Relaxed crystal structures

Zr36C (P-3m1), no spin, relaxed in r2SCAN:
{"group": "P-3m1", "cell": {"a": 9.765, "c": 10.341}, "sites": [["C", "1a", 0, 0, 0], ["Zr", "6i", 0.1098, 0.8902, 0.1263], ["Zr", "6i", 0.4444, 0.5556, 0.1257], ["Zr", "6i", 0.7767, 0.2233, 0.1282], ["Zr", "6i", 0.1118, 0.8882, 0.6242], ["Zr", "6i", 0.4447, 0.5553, 0.6247], ["Zr", "6i", 0.7772, 0.2228, 0.6255]]}

Zr36N (P-3m1), no spin, relaxed in r2SCAN:
{"group": "P-3m1", "cell": {"a": 9.752, "c": 10.326}, "sites": [["N", "1a", 0, 0, 0], ["Zr", "6i", 0.1092, 0.8908, 0.1245], ["Zr", "6i", 0.4444, 0.5556, 0.1257], ["Zr", "6i", 0.7771, 0.2229, 0.1273], ["Zr", "6i", 0.1117, 0.8883, 0.6249], ["Zr", "6i", 0.4447, 0.5553, 0.6248], ["Zr", "6i", 0.7775, 0.2225, 0.6259]]}
